Relaxed surfaces of Zr3GeN (Cmcm)

Miller indices refer to the conventional cell with roughly a = 3.5 Å, b = 11.2 Å, c = 8.7 Å. A slab's termination, or an adsorbate's site, needn't be the most stable one. Unless it was free, the lattice is the bulk crystal's, which may come from another functional.

A (130) slab with Ge2 beyond the crystal's formula (Ge18N16Zr48), relaxed in r2SCAN:
82
Lattice="8.6373 0 0 0 15.3316 0 0 0 26.5156" pbc="T T F"
Ge 2.159 11.826 7.908
Ge 6.478 2.719 8.715
Ge 6.478 10.45 8.682
Zr 6.478 7.744 9.084
Zr 6.478 0.019 9.191
Zr 4.823 5.062 9.222
Zr 8.133 5.062 9.222
Zr 4.696 12.706 9.163
Zr 8.26 12.706 9.163
N 4.332 7.275 9.427
N 8.624 7.275 9.427
N 4.328 14.906 9.5
N 8.628 14.906 9.5
Ge 2.159 4.038 9.559
Zr 0.456 9.486 9.682
Zr 3.863 9.486 9.682
Zr 0.449 1.771 9.8
Zr 3.87 1.771 9.8
Zr 2.159 6.798 9.89
Zr 2.159 14.389 9.956
Ge 2.159 11.603 10.289
Ge 6.478 12.818 11.33
Ge 6.478 5.138 11.351
Zr 6.478 10.048 11.5
Zr 6.478 2.373 11.557
Zr 4.754 7.353 11.711
Zr 8.202 7.353 11.711
Zr 4.756 15.002 11.795
Zr 8.2 15.002 11.795
N 4.323 9.593 11.926
N 8.633 9.593 11.926
N 0.016 1.927 12.006
N 4.303 1.927 12.006
Zr 0.469 4.169 12.179
Zr 3.85 4.169 12.179
Zr 0.392 11.877 12.296
Zr 3.927 11.877 12.296
Zr 2.159 9.145 12.389
Zr 2.159 1.44 12.483
Ge 2.159 6.362 12.551
Ge 2.159 14.034 12.655
Ge 6.478 7.548 13.86
Zr 6.478 4.811 14.033
Ge 6.478 15.221 13.964
Zr 6.478 12.437 14.127
Zr 4.711 9.706 14.22
Zr 8.245 9.706 14.22
Zr 4.787 2.082 14.336
Zr 8.169 2.082 14.336
N 4.335 4.324 14.509
N 8.621 4.324 14.509
N 0.004 11.989 14.59
N 4.315 11.989 14.59
Zr 0.437 6.58 14.721
Zr 3.881 6.58 14.721
Zr 0.435 14.23 14.804
Zr 3.884 14.23 14.804
Zr 2.159 3.878 14.959
Zr 2.159 11.534 15.016
Ge 2.159 1.113 15.165
Ge 2.159 8.765 15.186
Ge 6.478 9.98 16.227
Zr 6.478 7.194 16.56
Zr 6.478 14.784 16.626
Zr 4.767 4.48 16.716
Zr 8.189 4.48 16.716
Zr 4.774 12.096 16.833
Zr 8.182 12.096 16.833
Ge 6.478 2.213 16.956
N 0.009 6.676 17.015
N 4.309 6.676 17.015
N 0.013 14.308 17.088
N 4.305 14.308 17.088
Zr 0.505 1.189 17.294
Zr 3.814 1.189 17.294
Zr 2.159 6.231 17.324
Zr 0.377 8.876 17.352
Zr 3.942 8.876 17.352
Zr 2.159 13.838 17.431
Ge 2.159 3.531 17.801
Ge 2.159 11.133 17.834
Ge 6.478 9.757 18.608

A (130) slab with GeNZr beyond the crystal's formula (Ge20N20Zr58), relaxed in r2SCAN:
98
Lattice="8.6373 0 0 0 15.3316 0 0 0 26.4382" pbc="T T F"
Ge 6.294 5.539 7.379
Ge 6.503 13.231 7.397
Zr 6.464 2.927 7.816
Zr 4.835 0.265 7.943
Zr 6.605 10.548 7.879
Zr 8.122 0.304 7.96
Zr 4.742 7.91 8.001
N 0.013 2.516 8.144
N 4.325 2.434 8.165
N 4.309 10.101 8.166
N 0.055 10.384 8.287
Ge 2.211 14.607 8.281
Zr 0.435 4.681 8.432
Ge 2.221 6.874 8.427
Zr 3.867 4.627 8.466
Zr 3.914 12.282 8.453
Zr 0.471 12.446 8.499
Zr 2.15 1.996 8.64
Zr 2.08 9.631 8.629
Ge 6.516 7.995 10.014
Ge 6.477 0.349 10.097
Zr 6.456 5.236 10.206
Zr 6.47 12.924 10.225
Zr 8.195 2.563 10.447
Zr 4.78 10.176 10.443
Zr 4.756 2.534 10.461
Zr 8.203 10.251 10.483
N 8.633 4.841 10.612
N 4.305 4.795 10.668
N 0.027 12.492 10.682
N 4.313 12.454 10.658
Zr 0.499 7.044 10.93
Zr 3.878 7.049 10.899
Zr 0.479 14.733 10.881
Zr 3.844 14.71 10.863
Zr 2.156 4.311 11.107
Zr 2.179 11.959 11.137
Ge 2.163 1.559 11.308
Ge 2.153 9.23 11.301
Ge 6.473 2.732 12.617
Ge 6.479 10.411 12.631
Zr 6.47 7.668 12.763
Zr 6.472 15.314 12.794
Zr 4.765 4.959 12.923
Zr 8.184 4.958 12.911
Zr 4.767 12.63 12.932
Zr 8.19 12.636 12.947
N 0 7.194 13.219
N 4.319 7.194 13.219
N 0 14.86 13.219
N 4.319 14.86 13.219
Zr 0.448 1.752 13.491
Zr 3.871 1.758 13.506
Zr 0.453 9.43 13.527
Zr 3.872 9.43 13.515
Zr 2.165 14.406 13.645
Zr 2.167 6.72 13.675
Ge 2.159 3.977 13.807
Ge 2.164 11.656 13.821
Ge 6.484 5.159 15.137
Ge 6.474 12.829 15.13
Zr 6.458 2.429 15.301
Zr 6.481 10.077 15.331
Zr 4.76 7.339 15.539
Zr 8.138 7.344 15.508
Zr 4.793 15.01 15.575
Zr 8.158 14.987 15.557
N 4.324 1.934 15.781
N 8.611 1.897 15.756
N 0.004 9.547 15.826
N 4.332 9.593 15.77
Zr 0.434 4.137 15.955
Zr 3.857 4.212 15.996
Zr 0.442 11.825 15.991
Zr 3.881 11.854 15.977
Zr 2.167 1.464 16.213
Zr 2.182 9.152 16.232
Ge 2.161 14.039 16.342
Ge 2.121 6.393 16.424
Zr 6.557 4.757 17.809
Zr 6.487 12.392 17.798
Zr 8.166 1.943 17.939
Zr 4.724 2.106 17.985
Ge 6.416 7.514 18.012
Zr 8.202 9.707 18.007
Zr 4.77 9.761 17.973
N 8.582 4.005 18.151
Ge 6.426 15.113 18.157
N 4.328 4.287 18.272
N 8.624 11.873 18.294
N 4.312 11.955 18.273
Zr 3.895 6.478 18.437
Zr 0.515 14.085 18.478
Zr 3.802 14.123 18.496
Zr 2.032 3.841 18.559
Zr 2.173 11.461 18.622
Ge 2.134 1.157 19.041
Ge 2.343 8.849 19.059

A (130) slab with N2Zr6 beyond the crystal's formula (Ge18N20Zr60), relaxed in r2SCAN:
98
Lattice="8.6373 0 0 0 15.3316 0 0 0 26.4382" pbc="T T F"
Ge 6.478 13.347 7.36
Zr 6.478 10.668 7.783
Zr 4.829 0.356 7.943
Zr 8.127 0.356 7.943
Zr 6.478 3.016 7.941
Zr 4.777 8.074 7.948
Zr 8.179 8.074 7.948
N 4.32 10.18 8.14
N 8.636 10.18 8.14
N 0.007 2.517 8.178
N 4.311 2.517 8.178
Ge 2.159 6.984 8.17
Ge 2.159 14.619 8.267
Zr 0.447 12.375 8.454
Zr 3.872 12.375 8.454
Zr 0.567 4.658 8.558
Zr 3.751 4.658 8.558
Zr 2.159 9.703 8.626
Zr 2.159 2.004 8.673
Ge 6.478 7.976 10.04
Ge 6.478 0.372 10.094
Zr 6.478 5.25 10.133
Zr 6.478 12.941 10.194
Zr 4.758 10.239 10.433
Zr 8.198 10.239 10.433
Zr 4.765 2.566 10.494
Zr 8.19 2.566 10.494
N 0.016 12.497 10.646
N 4.303 12.497 10.646
N 0.023 4.836 10.697
N 4.295 4.836 10.697
Zr 0.487 7.072 10.87
Zr 3.832 7.072 10.87
Zr 0.477 14.737 10.859
Zr 3.841 14.737 10.859
Zr 2.159 11.979 11.107
Zr 2.159 4.294 11.193
Ge 2.159 1.557 11.341
Ge 2.159 9.246 11.286
Ge 6.478 10.397 12.578
Ge 6.478 2.729 12.653
Zr 6.478 7.652 12.766
Zr 6.478 15.318 12.798
Zr 4.781 4.966 12.933
Zr 8.175 4.966 12.933
Zr 4.768 12.633 12.908
Zr 8.188 12.633 12.908
N 0 7.194 13.219
N 4.319 7.194 13.219
N 0 14.86 13.219
N 4.319 14.86 13.219
Zr 0.449 1.756 13.53
Zr 3.87 1.756 13.53
Zr 0.462 9.422 13.506
Zr 3.856 9.422 13.506
Zr 2.159 14.402 13.64
Zr 2.159 6.736 13.672
Ge 2.159 11.659 13.786
Ge 2.159 3.991 13.86
Ge 6.478 12.832 15.097
Ge 6.478 5.142 15.152
Zr 6.478 10.094 15.245
Zr 6.478 2.409 15.331
Zr 4.806 7.316 15.569
Zr 8.15 7.316 15.569
Zr 4.796 14.983 15.579
Zr 8.16 14.983 15.579
N 4.342 9.552 15.741
N 8.614 9.552 15.741
N 4.335 1.891 15.792
N 8.621 1.891 15.792
Zr 0.447 11.822 15.944
Zr 3.872 11.822 15.944
Zr 0.44 4.149 16.005
Zr 3.879 4.149 16.005
Zr 2.159 1.447 16.245
Zr 2.159 9.139 16.305
Ge 2.159 14.017 16.344
Ge 2.159 6.412 16.399
Zr 6.478 4.686 17.812
Zr 6.478 12.384 17.765
Zr 4.886 9.73 17.881
Zr 8.07 9.73 17.881
Zr 4.765 2.014 17.984
Zr 8.191 2.014 17.984
Ge 6.478 15.101 18.171
N 0.002 4.208 18.298
N 4.317 4.208 18.298
Ge 6.478 7.404 18.269
N 4.326 11.872 18.261
N 8.63 11.872 18.261
Zr 0.458 6.314 18.49
Zr 3.86 6.314 18.49
Zr 2.159 11.372 18.497
Zr 0.511 14.032 18.495
Zr 3.808 14.032 18.495
Zr 2.159 3.72 18.655
Ge 2.159 1.041 19.078
